Relaxed surfaces of SrPtSi (P-6m2)

Miller indices refer to the conventional cell with roughly a = 4.2 Å, c = 4.5 Å. A slab's termination, or an adsorbate's site, needn't be the most stable one. Unless it was free, the lattice is the bulk crystal's, which may come from another functional.

A (0001) slab (6 Pt, 6 Si and 6 Sr atoms), relaxed in r2SCAN:
18
Lattice="4.1262 0 0 0 7.1467 0 0 0 29.6381" pbc="T T F"
Sr 0 0.017 8.034
Pt 2.063 5.944 9.994
Si 2.063 1.213 10.067
Si 0 4.738 10.117
Pt 0 2.381 10.171
Sr 2.063 3.574 12.449
Sr 0 0.002 12.46
Si 2.063 1.191 14.804
Pt 0 2.381 14.838
Si 0 4.764 14.834
Pt 2.063 5.954 14.8
Sr 0 0.001 17.189
Sr 2.063 3.575 17.179
Si 2.063 1.165 19.521
Pt 2.063 5.955 19.467
Pt 0 2.37 19.644
Si 0 4.786 19.571
Sr 2.063 3.591 21.604

A (10-12) slab (16 Pt, 16 Si and 16 Sr atoms), relaxed in r2SCAN with the first 22 atoms held:
48
Lattice="8.2523 0 0 0 8.5791 0 0 0 31.2145" pbc="T T F"
Pt 0 5.923 12.313
Pt 4.126 5.923 12.313
Si 2.063 4.931 12.972
Si 6.189 4.931 12.972
Sr 2.063 8.228 13.63
Sr 6.189 8.228 13.63
Pt 2.063 2.946 14.289
Pt 6.189 2.946 14.289
Si 0 1.954 14.948
Si 4.126 1.954 14.948
Sr 0 5.251 15.607
Sr 4.126 5.251 15.607
Pt 0 8.548 16.266
Pt 4.126 8.548 16.266
Si 2.063 7.556 16.925
Si 6.189 7.556 16.925
Sr 2.063 2.274 17.584
Sr 6.189 2.274 17.584
Pt 2.063 5.572 18.243
Pt 6.189 5.572 18.243
Si 0 4.579 18.902
Si 4.126 4.579 18.902
Sr 0 0.393 7.869
Pt 0 3.319 8.649
Pt 4.126 3.344 8.71
Si 2.083 2.371 9.057
Si 6.169 2.371 9.057
Sr 2.107 5.616 9.759
Sr 6.146 5.616 9.759
Pt 2.075 0.327 10.255
Pt 6.178 0.327 10.255
Si 0 7.872 10.912
Si 4.126 7.924 10.996
Sr 0 2.604 11.683
Sr 4.126 2.61 11.686
Sr 0 7.818 19.429
Sr 4.126 7.884 19.53
Pt 0 2.632 20.424
Pt 4.126 2.692 20.386
Si 2.104 1.602 20.845
Si 6.149 1.602 20.845
Sr 2.095 4.92 21.433
Sr 6.157 4.92 21.433
Si 0 0.812 22.147
Pt 2.084 8.224 22.174
Pt 6.168 8.224 22.174
Si 4.126 7.048 22.692
Sr 4.126 1.464 23.402
